Relaxed structures from a DFT study of these cases:
- tricarbonyl(trimethylenemethane)ruthenium adsorbed on a full inhibitor layer of tris(dimethylamino)(methyl)silane (bound by SiMe(NMe2)3 + H* → SiC5H15N2* + C2H7N; 1.4 per nm²) on amorphous SiO2 with 4.1 OH per nm²
- the reaction O-H* + Ru(tmm)(CO)3 → O-Ru(CO)3(tmm·H)* (Ru(tmm)(CO)3 = tricarbonyl(trimethylenemethane)ruthenium) at a full inhibitor layer of tris(dimethylamino)(methyl)silane (bound by SiMe(NMe2)3 + H* → SiC5H15N2* + C2H7N; 1.4 per nm²) on amorphous SiO2 with 4.1 OH per nm²
- the reaction Ru(tmm)(CO)3 → Ru(tmm)(CO)2* + CO (Ru(tmm)(CO)3 = tricarbonyl(trimethylenemethane)ruthenium) at a full inhibitor layer of tris(dimethylamino)(methyl)silane (bound by SiMe(NMe2)3 + H* → SiC5H15N2* + C2H7N; 1.4 per nm²) on amorphous SiO2 with 4.1 OH per nm²
- the reaction [C5H15N2Si]* + Ru(tmm)(CO)3 → [C5H15N2Si]Ru(tmm)(CO)2* + CO (Ru(tmm)(CO)3 = tricarbonyl(trimethylenemethane)ruthenium) at a full inhibitor layer of tris(dimethylamino)(methyl)silane (bound by SiMe(NMe2)3 + H* → SiC5H15N2* + C2H7N; 1.4 per nm²) on amorphous SiO2 with 4.1 OH per nm²
- tricarbonyl(trimethylenemethane)ruthenium adsorbed on a full inhibitor layer of tris(dimethylamino)(methyl)silane (bound by SiMe(NMe2)3 + H* → SiC5H15N2* + C2H7N; 1.4 per nm²), less one molecule per cell, on amorphous SiO2 with 4.1 OH per nm²
- the reaction O-H* + Ru(tmm)(CO)3 → O-Ru(CO)3(tmm·H)* (Ru(tmm)(CO)3 = tricarbonyl(trimethylenemethane)ruthenium) at a full inhibitor layer of tris(dimethylamino)(methyl)silane (bound by SiMe(NMe2)3 + H* → SiC5H15N2* + C2H7N; 1.4 per nm²), less one molecule per cell, on amorphous SiO2 with 4.1 OH per nm²
- the reaction Ru(tmm)(CO)3 → Ru(tmm)(CO)2* + CO (Ru(tmm)(CO)3 = tricarbonyl(trimethylenemethane)ruthenium) at a full inhibitor layer of tris(dimethylamino)(methyl)silane (bound by SiMe(NMe2)3 + H* → SiC5H15N2* + C2H7N; 1.4 per nm²), less one molecule per cell, on amorphous SiO2 with 4.1 OH per nm²
- the reaction [C5H15N2Si]* + Ru(tmm)(CO)3 → [C5H15N2Si]Ru(tmm)(CO)2* + CO (Ru(tmm)(CO)3 = tricarbonyl(trimethylenemethane)ruthenium) at a full inhibitor layer of tris(dimethylamino)(methyl)silane (bound by SiMe(NMe2)3 + H* → SiC5H15N2* + C2H7N; 1.4 per nm²), less one molecule per cell, on amorphous SiO2 with 4.1 OH per nm²

They can include metastable forms and reference structures, such as a clean host or a free molecule. Learned potentials proposed many of the starting structures, and made any amorphous part.

A slab (C10H40N4O60Si31), relaxed in r2SCAN+rVV10 with the first 34 atoms held:
145
Lattice="12.0481 0 0 -0.1842 12.0409 0 0 0 27.5" pbc="T T F"
H 6.495 8.504 6
H 1.397 2.37 6.221
H 5.891 4.253 6.189
H 11.44 11.547 6.235
O 0.269 11.591 6.618
O 0.771 2.226 6.933
O 8.161 3.645 7.092
H 10.633 4.226 7.212
Si 6.606 3.958 7.436
Si 6.571 8.685 7.449
Si 0.771 0.764 7.654
O 7.192 10.182 7.743
H 2.94 4.14 7.884
Si 9.444 3.98 8.027
O 5.941 2.668 8.148
O 7.549 7.546 8.092
O 5.076 8.57 8.086
O 2.237 0.405 8.21
O 6.488 5.182 8.481
O 9.145 0.083 8.704
O 11.695 0.874 8.784
O 9.067 5.368 8.81
O 3.884 10.753 8.875
O 9.703 2.679 8.951
Si 7.654 6.183 8.968
Si 7.948 10.878 9
Si 3.326 0.06 9.347
Si 10.2 1.178 9.301
Si 4.285 9.267 9.312
O 8.806 9.659 9.647
O 2.968 8.441 9.835
O 6.863 11.426 10.101
O 5.329 9.28 10.562
O 2.308 11.819 10.685
Si 3.022 4.291 9.323
O 3.037 5.888 9.444
O 4.471 1.161 9.66
Si 5.362 2.511 9.66
O 4.385 3.742 9.994
O 1.808 3.575 10.126
O 7.335 6.394 10.547
Si 2.858 7.013 10.557
O 6.541 2.617 10.776
O 10.36 1.108 10.905
O 1.408 6.76 11.238
Si 9.181 9.494 11.222
O 10.641 10.067 11.536
O 11.761 3.273 11.566
O 4.136 7.023 11.572
O 9.034 7.961 11.645
O 9.05 3.199 11.721
Si 1.331 3.3 11.652
Si 7.09 11.501 11.71
Si 10.457 2.388 11.904
Si 4.987 8.381 11.91
O 7.963 0.871 12.042
Si 7.624 2.45 11.966
Si 7.718 7.072 11.963
Si 1.989 0.268 12.134
O 8.121 10.338 12.107
O 1.979 1.903 12.203
O 0.301 11.821 12.391
O 6.424 7.937 12.499
O 1.781 4.558 12.603
Si 1.193 6.086 12.703
O 5.824 11.379 12.72
O 4.024 9.225 12.896
Si 11.374 10.629 12.858
O 8.114 6.089 13.179
O 2.72 11.562 13.246
O 11.739 6.028 13.305
O 10.659 1.899 13.424
O 0.157 9.365 13.426
O 7.125 2.84 13.453
O 1.927 7.187 13.666
O 10.33 11.316 13.917
Si 3.332 10.233 13.959
H 5.45 4.939 14.248
Si 1.085 8.419 14.364
Si 5.855 11.422 14.37
Si 10.225 0.778 14.497
O 8.671 8.27 14.635
H 7.915 8.878 14.637
Si 8.493 6.664 14.675
O 8.649 1.004 14.821
Si 7.323 1.974 14.833
H 1.239 2.211 14.785
H 4.617 3.468 14.757
O 6.094 0.905 14.881
H 2.87 1.551 14.947
H 3.788 5.027 14.89
Si 11.495 6.177 14.939
O 2.247 9.439 14.878
O 4.501 10.759 14.935
C 4.761 4.528 14.988
O 7.076 10.516 14.959
H 7.927 10.971 14.991
H 4.702 7.556 15.139
O 9.911 6.069 15.18
O 0.074 7.65 15.376
C 2.053 2.033 15.491
O 0.283 5.069 15.734
O 7.36 6.169 15.686
H 2.4 3.015 15.834
O 11.021 0.98 15.859
O 7.344 2.925 16.11
H 6.615 3.627 16.219
H -0.021 4.23 16.175
C 4.958 7.647 16.198
N 5.32 4.683 16.339
H 5.436 8.618 16.338
N 1.598 1.174 16.575
H 3.39 0.097 16.714
Si 6.062 6.238 16.661
H 4.017 7.648 16.752
H 9.648 2.986 16.97
Si -0.014 1.338 17.079
H 4.304 3.069 17.213
H 3.416 4.602 17.292
C 2.657 0.579 17.367
N 11.711 3.026 17.438
C 4.415 4.148 17.352
H 10.232 4.508 17.641
C 10.326 3.419 17.704
H 3.197 1.311 17.986
H 7.825 4.67 18.038
H 2.067 11.858 18.032
H 1.591 3.276 18.243
H 4.821 4.328 18.348
N 6.534 6.306 18.292
H 11.654 11.222 18.263
C 0.567 3.596 18.44
H 0.538 4.688 18.388
C 11.654 0.228 18.512
H 9.995 3.112 18.708
H 10.597 0.321 18.774
C 7.472 5.338 18.825
H 5.334 7.937 18.83
H 8.346 5.836 19.265
C 6.01 7.214 19.285
H 0.192 0.474 19.399
H 0.296 3.294 19.461
H 7.011 4.721 19.61
H 6.819 7.772 19.774
H 5.457 6.679 20.07

A slab (C17H46N4O63RuSi31), relaxed in r2SCAN+rVV10 with the first 34 atoms held:
162
Lattice="12.0481 0 0 -0.1842 12.0409 0 0 0 30" pbc="T T F"
H 6.495 8.504 6
H 1.397 2.37 6.221
H 5.891 4.253 6.189
H 11.44 11.547 6.235
O 0.269 11.591 6.618
O 0.771 2.226 6.933
O 8.161 3.645 7.092
H 10.633 4.226 7.212
Si 6.606 3.958 7.436
Si 6.571 8.685 7.449
Si 0.771 0.764 7.654
O 7.192 10.182 7.744
H 2.94 4.14 7.884
Si 9.444 3.98 8.027
O 5.941 2.668 8.148
O 7.549 7.546 8.092
O 5.076 8.57 8.086
O 2.237 0.405 8.21
O 6.488 5.182 8.481
O 9.145 0.083 8.704
O 11.695 0.874 8.784
O 9.067 5.368 8.81
O 3.884 10.753 8.875
O 9.703 2.679 8.951
Si 7.654 6.183 8.968
Si 7.948 10.878 9.001
Si 3.326 0.06 9.346
Si 10.2 1.178 9.301
Si 4.285 9.267 9.312
O 8.806 9.659 9.647
O 2.968 8.441 9.835
O 6.863 11.426 10.101
O 5.329 9.28 10.562
O 2.308 11.819 10.685
Si 3.021 4.289 9.325
O 3.032 5.885 9.447
O 4.47 1.161 9.658
Si 5.362 2.509 9.659
O 4.386 3.741 9.995
O 1.809 3.574 10.132
O 7.309 6.398 10.535
Si 2.865 7.014 10.557
O 6.544 2.606 10.77
O 10.359 1.102 10.906
O 1.419 6.788 11.247
Si 9.176 9.483 11.225
O 11.752 3.273 11.56
O 4.141 7.021 11.571
O 9.022 7.945 11.636
O 10.633 10.046 11.575
O 9.048 3.19 11.72
Si 1.321 3.302 11.656
Si 7.085 11.492 11.712
Si 10.455 2.382 11.906
Si 7.7 7.064 11.949
Si 4.983 8.384 11.913
Si 7.623 2.44 11.962
Si 1.983 0.259 12.136
O 7.96 0.86 12.056
O 8.113 10.325 12.105
O 1.961 1.898 12.202
O 0.301 11.794 12.405
O 6.42 7.938 12.501
O 1.753 4.573 12.6
Si 1.182 6.107 12.7
O 5.815 11.366 12.715
O 4.014 9.215 12.903
Si 11.359 10.624 12.898
O 8.071 6.032 13.133
O 2.716 11.549 13.244
O 11.71 6.107 13.256
O 10.664 1.902 13.429
O 7.118 2.838 13.443
O 0.107 9.358 13.513
O 1.893 7.185 13.707
O 10.323 11.337 13.948
Si 3.327 10.227 13.97
H 5.416 5.214 14.101
Si 1.069 8.416 14.421
Si 5.856 11.409 14.366
Si 10.24 0.805 14.53
H 4.651 3.663 14.451
Si 8.462 6.587 14.626
O 8.608 8.201 14.569
H 7.858 8.816 14.569
H 1.231 1.901 14.669
H 3.737 5.16 14.699
Si 7.317 1.979 14.825
C 4.732 4.704 14.782
O 6.109 0.892 14.873
O 8.668 1.046 14.868
Si 11.479 6.14 14.892
O 2.243 9.435 14.894
O 7.089 10.508 14.934
O 4.501 10.757 14.936
H 2.897 1.425 15.023
H 7.926 10.976 15.043
O 9.899 6.03 15.11
H 4.972 7.759 15.113
C 2.033 1.977 15.406
O 0.037 7.623 15.441
H 2.302 3.036 15.474
O 0.273 4.982 15.574
O 7.405 6.059 15.692
O 11.072 1.01 15.877
H 9.672 9.534 16.02
O 7.279 2.963 16.078
H 6.596 3.704 16.069
C 5.319 7.836 16.148
H 11.978 4.207 16.157
N 5.235 4.762 16.158
H 6.086 8.614 16.176
Si 6.072 6.216 16.634
N 1.594 1.4 16.667
H 4.48 8.189 16.742
H 4.59 2.894 16.83
H 9.538 3.085 16.77
H 3.36 4.158 16.947
H 9.06 7.3 17.035
C 10.024 9.847 16.996
H 3.451 0.545 17.125
Si 12.012 1.544 17.101
C 4.43 3.953 17.057
H 10.268 10.891 17.128
C 2.561 6.709 17.201
N 11.575 3.231 17.326
C 10.158 3.546 17.536
H 10.007 4.629 17.479
C 2.648 1.098 17.621
Ru 11.604 8.415 17.752
C 1.124 9.461 17.83
C 9.487 7.67 17.952
O 2.094 10.052 18.029
H 3.085 1.993 18.081
H 4.708 4.135 18.094
H 7.342 4.249 18.145
C 9.677 9.066 18.134
H 1.397 3.597 18.238
H 0.28 4.962 18.226
O 3 6.43 18.203
N 6.424 6.139 18.293
H 2.266 0.467 18.42
C 0.35 3.883 18.352
H 9.807 3.207 18.52
C 11.68 0.636 18.674
H -0.116 11.68 18.65
H 10.606 0.542 18.85
H 9.333 7.055 18.83
H 5.626 8.025 18.764
C 7.1 5.005 18.893
C 0.236 7.23 19.026
C 6.108 7.179 19.251
C 10.468 9.35 19.31
H 0.021 3.636 19.369
H 8.038 5.313 19.374
H 0.062 1.169 19.525
H 10.744 10.371 19.528
H 6.478 4.534 19.666
H 7.018 7.549 19.742
O 0.535 6.685 20
H 5.432 6.806 20.03
H 10.323 8.72 20.181

A slab (C16H46N4O62RuSi31), relaxed in r2SCAN+rVV10 with the first 34 atoms held:
160
Lattice="12.0481 0 0 -0.1842 12.0409 0 0 0 30" pbc="T T F"
H 6.495 8.504 6
H 1.397 2.37 6.221
H 5.891 4.253 6.189
H 11.44 11.547 6.235
O 0.269 11.591 6.618
O 0.771 2.226 6.933
O 8.161 3.645 7.092
H 10.633 4.226 7.212
Si 6.606 3.958 7.436
Si 6.571 8.685 7.449
Si 0.771 0.764 7.654
O 7.192 10.182 7.744
H 2.94 4.14 7.884
Si 9.444 3.98 8.027
O 5.941 2.668 8.148
O 7.549 7.546 8.092
O 5.076 8.57 8.086
O 2.237 0.405 8.21
O 6.488 5.182 8.481
O 9.145 0.083 8.704
O 11.695 0.874 8.784
O 9.067 5.368 8.81
O 3.884 10.753 8.875
O 9.703 2.679 8.951
Si 7.654 6.183 8.968
Si 7.948 10.878 9.001
Si 3.326 0.06 9.346
Si 10.2 1.178 9.301
Si 4.285 9.267 9.312
O 8.806 9.659 9.647
O 2.968 8.441 9.835
O 6.863 11.426 10.101
O 5.329 9.28 10.562
O 2.308 11.819 10.685
Si 3.025 4.287 9.325
O 3.04 5.884 9.444
O 4.471 1.16 9.658
Si 5.365 2.507 9.66
O 4.389 3.739 9.996
O 1.812 3.57 10.13
O 7.322 6.387 10.545
Si 2.862 7.012 10.553
O 6.548 2.602 10.77
O 10.366 1.102 10.906
O 1.409 6.769 11.231
Si 9.178 9.484 11.222
O 11.754 3.273 11.563
O 4.136 7.022 11.572
O 9.03 7.945 11.625
O 10.633 10.059 11.561
O 9.054 3.188 11.722
Si 1.323 3.297 11.653
Si 7.09 11.492 11.712
Si 10.46 2.378 11.911
Si 4.984 8.383 11.908
Si 7.629 2.436 11.963
Si 7.706 7.072 11.956
Si 1.988 0.26 12.138
O 7.971 0.858 12.053
O 8.113 10.321 12.104
O 1.959 1.897 12.206
O 0.313 11.782 12.419
O 6.421 7.944 12.495
O 1.765 4.564 12.598
Si 1.185 6.092 12.689
O 5.826 11.37 12.723
O 4.02 9.228 12.888
Si 11.354 10.62 12.892
O 8.078 6.094 13.186
O 2.741 11.574 13.242
O 11.723 6.073 13.275
O 10.671 1.894 13.433
O 7.127 2.836 13.443
O 0.09 9.333 13.488
O 1.916 7.182 13.668
O 10.319 11.329 13.944
Si 3.344 10.244 13.953
H 5.554 5.146 14.065
H 4.676 3.661 14.444
Si 1.086 8.413 14.37
Si 5.865 11.421 14.374
Si 10.245 0.796 14.534
O 8.708 8.315 14.54
H 3.866 5.223 14.64
H 7.972 8.948 14.584
H 1.252 1.856 14.743
C 4.826 4.702 14.747
Si 8.476 6.716 14.657
Si 7.321 1.996 14.838
O 2.244 9.442 14.843
O 6.115 0.903 14.879
O 8.675 1.054 14.88
Si 11.471 6.122 14.907
O 4.512 10.758 14.934
O 7.103 10.531 14.957
O 9.888 6.093 15.143
H 4.711 7.67 15.074
H 7.917 11.034 15.083
H 2.92 1.454 15.169
O 0.102 7.589 15.409
C 2.024 1.987 15.504
H 2.252 3.058 15.548
O 0.212 4.949 15.625
O 7.371 6.323 15.735
O 11.09 0.967 15.877
O 7.275 2.985 16.079
H 6.556 3.724 16.096
N 5.32 4.757 16.131
C 4.905 7.715 16.149
H 11.886 4.193 16.21
H 5.353 8.687 16.362
Si 5.995 6.302 16.618
H 9.701 9.09 16.584
H 3.937 7.67 16.654
N 1.563 1.437 16.77
H 4.337 3.04 16.785
H 9.438 2.801 16.893
C 4.382 4.101 17.036
H 3.37 4.519 16.958
Si 11.961 1.512 17.148
H 3.457 0.777 17.374
N 11.458 3.182 17.385
H 9.774 4.451 17.394
H 9.65 6.765 17.454
C 10.256 9.39 17.467
C 10.023 3.404 17.582
C 1.422 9.541 17.593
H 10.373 10.45 17.632
Ru 0.119 8.193 17.654
C 2.585 1.29 17.791
O 2.246 10.329 17.755
H 4.716 4.202 18.069
H 7.44 4.501 18.129
H 2.92 2.248 18.209
H 1.251 3.756 18.246
N 6.314 6.271 18.281
C 1.429 7.005 18.28
C 10.27 7.104 18.275
C 0.183 3.864 18.432
H -0.051 4.928 18.412
H 2.214 0.679 18.612
H 9.712 3.159 18.607
C 10.33 8.494 18.569
C 11.595 0.551 18.686
H -0.139 11.623 18.67
H 10.521 0.385 18.798
O 2.254 6.358 18.764
H 5.218 8 18.753
C 7.123 5.227 18.88
H 10.415 6.402 19.087
C 5.819 7.236 19.242
H 8.023 5.644 19.35
H -0.047 3.479 19.435
C 11.354 8.815 19.54
H 11.938 1.086 19.574
H 6.561 4.687 19.655
H 6.649 7.735 19.76
H 11.527 9.854 19.79
H 5.191 6.75 20
H 11.519 8.117 20.354

A slab (C10H40N4O60Si31), relaxed in r2SCAN+rVV10 with the first 34 atoms held:
145
Lattice="12.0481 0 0 -0.1842 12.0409 0 0 0 27.5" pbc="T T F"
H 6.495 8.504 6
H 1.397 2.37 6.221
H 5.891 4.253 6.189
H 11.44 11.547 6.235
O 0.269 11.591 6.618
O 0.771 2.226 6.933
O 8.161 3.645 7.092
H 10.633 4.226 7.212
Si 6.606 3.958 7.436
Si 6.571 8.685 7.449
Si 0.771 0.764 7.654
O 7.192 10.182 7.743
H 2.94 4.14 7.884
Si 9.444 3.98 8.027
O 5.941 2.668 8.148
O 7.549 7.546 8.092
O 5.076 8.57 8.086
O 2.237 0.405 8.21
O 6.488 5.182 8.481
O 9.145 0.083 8.704
O 11.695 0.874 8.784
O 9.067 5.368 8.81
O 3.884 10.753 8.875
O 9.703 2.679 8.951
Si 7.654 6.183 8.968
Si 7.948 10.878 9
Si 3.326 0.06 9.347
Si 10.2 1.178 9.301
Si 4.285 9.267 9.312
O 8.806 9.659 9.647
O 2.968 8.441 9.835
O 6.863 11.426 10.101
O 5.329 9.28 10.562
O 2.308 11.819 10.685
Si 3.022 4.294 9.322
O 3.038 5.89 9.447
O 4.471 1.162 9.661
Si 5.36 2.513 9.657
O 4.385 3.744 9.993
O 1.81 3.574 10.122
O 7.343 6.404 10.547
Si 2.854 7.015 10.56
O 6.549 2.631 10.759
O 10.365 1.11 10.904
O 1.403 6.762 11.239
Si 9.169 9.498 11.228
O 10.633 10.064 11.539
Si 1.335 3.3 11.649
O 11.766 3.276 11.56
O 4.128 7.031 11.579
O 9.064 3.209 11.72
O 9.021 7.973 11.688
Si 7.086 11.519 11.708
Si 10.468 2.389 11.902
Si 7.635 2.461 11.943
Si 4.982 8.385 11.913
O 7.978 0.885 12.014
Si 7.707 7.069 11.974
Si 1.987 0.269 12.132
O 8.11 10.35 12.111
O 1.981 1.904 12.198
O 0.296 11.825 12.375
O 6.417 7.937 12.505
O 1.783 4.559 12.598
Si 1.189 6.083 12.703
O 5.82 11.438 12.722
O 4.037 9.241 12.906
Si 11.383 10.628 12.852
O 8.08 6.062 13.18
O 2.706 11.559 13.249
O 11.732 6.019 13.3
O 10.678 1.895 13.42
O 7.12 2.845 13.428
O 0.174 9.368 13.414
O 1.921 7.181 13.669
O 10.348 11.308 13.924
Si 3.332 10.242 13.968
H 5.422 4.882 14.369
Si 1.085 8.416 14.364
Si 5.856 11.449 14.375
Si 10.239 0.775 14.493
H 3.685 4.916 14.729
Si 8.425 6.543 14.715
H 7.722 8.743 14.724
O 8.653 0.981 14.768
Si 7.351 1.976 14.794
H 1.182 2.266 14.778
O 8.483 8.152 14.82
H 7.957 10.878 14.818
O 6.12 0.925 14.923
H 2.812 1.585 14.888
Si 11.478 6.171 14.932
O 2.253 9.431 14.882
O 7.071 10.513 14.92
O 4.497 10.796 14.936
H 4.632 3.455 15.046
C 4.661 4.551 15.077
O 9.892 6.036 15.166
H 5.222 7.948 15.164
O 0.048 7.652 15.358
C 2.016 2.076 15.457
O 0.262 5.069 15.737
O 7.339 5.846 15.692
H 2.389 3.049 15.794
O 11.007 0.994 15.866
H 7.305 3.922 15.899
O 7.447 2.972 16.046
H -0.05 4.243 16.199
C 5.465 7.958 16.231
N 4.96 5.025 16.417
H 6.161 8.779 16.4
N 1.588 1.223 16.556
H 3.371 0.127 16.691
Si 6.081 6.279 16.702
H 4.537 8.186 16.762
H 9.611 2.938 17.025
H 2.938 5.039 17.042
Si -0.019 1.363 17.082
C 2.679 0.674 17.338
C 3.928 4.697 17.377
N 11.677 3.043 17.456
H 3.871 3.611 17.528
C 10.285 3.396 17.746
H 10.153 4.481 17.682
H 3.26 1.449 17.859
H 2.115 12.019 18.087
H 1.558 3.325 18.253
H 6.839 4.165 18.308
H 4.146 5.16 18.341
N 6.533 6.243 18.344
H 11.708 11.238 18.26
H 0.473 4.71 18.428
C 11.677 0.238 18.51
C 0.528 3.618 18.461
H 6.337 8.304 18.69
H 10.618 0.301 18.771
H 9.982 3.081 18.755
C 6.983 5.017 18.973
H 8.049 5.071 19.236
C 6.713 7.408 19.182
H 0.206 0.499 19.399
H 7.772 7.573 19.427
H 0.269 3.294 19.479
H 6.425 4.824 19.899
H 6.171 7.291 20.13

A slab (C17H46N4O63RuSi31), relaxed in r2SCAN+rVV10 with the first 34 atoms held:
162
Lattice="12.0481 0 0 -0.1842 12.0409 0 0 0 30" pbc="T T F"
H 6.495 8.504 6
H 1.397 2.37 6.221
H 5.891 4.253 6.189
H 11.44 11.547 6.235
O 0.269 11.591 6.618
O 0.771 2.226 6.933
O 8.161 3.645 7.092
H 10.633 4.226 7.212
Si 6.606 3.958 7.436
Si 6.571 8.685 7.449
Si 0.771 0.764 7.654
O 7.192 10.182 7.744
H 2.94 4.14 7.884
Si 9.444 3.98 8.027
O 5.941 2.668 8.148
O 7.549 7.546 8.092
O 5.076 8.57 8.086
O 2.237 0.405 8.21
O 6.488 5.182 8.481
O 9.145 0.083 8.704
O 11.695 0.874 8.784
O 9.067 5.368 8.81
O 3.884 10.753 8.875
O 9.703 2.679 8.951
Si 7.654 6.183 8.968
Si 7.948 10.878 9.001
Si 3.326 0.06 9.346
Si 10.2 1.178 9.301
Si 4.285 9.267 9.312
O 8.806 9.659 9.647
O 2.968 8.441 9.835
O 6.863 11.426 10.101
O 5.329 9.28 10.562
O 2.308 11.819 10.685
Si 3.021 4.288 9.323
O 3.042 5.885 9.443
O 4.473 1.16 9.66
Si 5.363 2.511 9.662
O 4.384 3.74 9.995
O 1.808 3.566 10.124
O 7.33 6.4 10.542
Si 2.861 7.011 10.554
O 6.538 2.622 10.782
O 10.354 1.105 10.905
O 1.41 6.758 11.229
Si 9.18 9.493 11.223
O 10.643 10.055 11.538
O 11.76 3.265 11.568
O 4.138 7.023 11.572
O 9.049 3.197 11.729
Si 1.331 3.293 11.652
O 9.029 7.962 11.66
Si 7.087 11.499 11.712
Si 10.456 2.381 11.908
Si 4.981 8.386 11.909
O 7.953 0.872 12.048
Si 7.622 2.451 11.972
Si 7.709 7.072 11.958
Si 1.983 0.262 12.135
O 8.122 10.34 12.107
O 1.975 1.897 12.209
O 0.295 11.812 12.385
O 6.423 7.945 12.494
O 1.788 4.555 12.593
Si 1.194 6.08 12.691
O 5.823 11.371 12.724
O 4.012 9.233 12.886
Si 11.376 10.617 12.862
O 8.089 6.063 13.159
O 11.734 6.023 13.275
O 2.705 11.553 13.251
O 10.654 1.885 13.425
O 0.156 9.355 13.435
O 7.127 2.839 13.466
O 1.925 7.176 13.662
O 10.331 11.302 13.921
Si 3.316 10.224 13.962
H 5.381 4.756 14.379
Si 1.078 8.397 14.371
Si 5.843 11.412 14.374
Si 10.227 0.764 14.501
H 5.039 7.22 14.555
H 7.848 8.802 14.626
Si 8.478 6.582 14.669
O 8.599 8.195 14.703
O 8.647 0.985 14.816
Si 7.327 1.957 14.834
H 1.268 2.138 14.849
O 6.091 0.896 14.886
Si 11.499 6.136 14.913
O 2.241 9.42 14.884
O 4.485 10.759 14.937
H 4.635 3.297 15.031
H 3.721 4.816 15.034
O 7.052 10.494 14.972
H 7.906 10.941 15.03
H 2.88 1.443 15.067
C 4.72 4.38 15.162
O 9.913 6.026 15.154
O 0.06 7.612 15.364
C 2.061 1.957 15.58
C 5.061 7.53 15.602
O 0.276 4.989 15.653
O 7.39 5.984 15.687
H 5.547 8.505 15.652
O 11.023 0.971 15.859
H 2.422 2.937 15.91
H 4.034 7.652 15.935
O 7.362 2.884 16.133
H -0.03 4.195 16.175
H 6.684 3.603 16.28
N 5.278 4.671 16.498
Si 6.009 6.245 16.521
N 1.563 1.139 16.674
H 3.346 0.066 16.922
H 9.616 2.986 16.914
Si 11.985 1.338 17.122
N 11.664 3.035 17.442
H 3.403 4.271 17.402
H 7.161 8.662 17.391
C 2.596 0.585 17.528
H 4.589 2.95 17.466
C 4.465 4.036 17.531
H 8.455 7.453 17.503
H 10.172 4.511 17.599
C 10.269 3.422 17.668
O 2.311 6.574 17.703
H 3.657 9.789 17.685
H 5.478 9.961 17.772
C 7.552 7.839 17.987
C 7.142 0.458 18.118
H 3.121 1.346 18.123
N 6.536 6.764 18.145
C 3.289 6.873 18.243
H 1.987 11.9 18.222
H 1.516 3.284 18.317
H 8.081 5.311 18.347
C 4.564 9.635 18.256
H 11.535 11.245 18.335
H 0.476 4.708 18.396
C 0.488 3.618 18.469
H 4.754 4.36 18.528
C 11.523 0.257 18.551
H 10.453 0.359 18.746
O 6.366 1.038 18.693
H 9.909 3.114 18.66
C 7.207 5.675 18.898
H 7.82 8.212 18.974
H 6.53 4.843 19.073
Ru 4.684 7.61 19.243
H 0.009 0.521 19.467
H 0.177 3.334 19.483
H 2.377 9.132 19.684
C 4.495 9.628 19.682
H 7.531 6.063 19.865
H 6.638 9.631 19.975
C 3.315 9 20.21
C 5.693 9.294 20.382
C 4.672 6.301 20.594
H 3.234 8.871 21.283
O 4.583 5.545 21.46
H 5.65 9.198 21.46
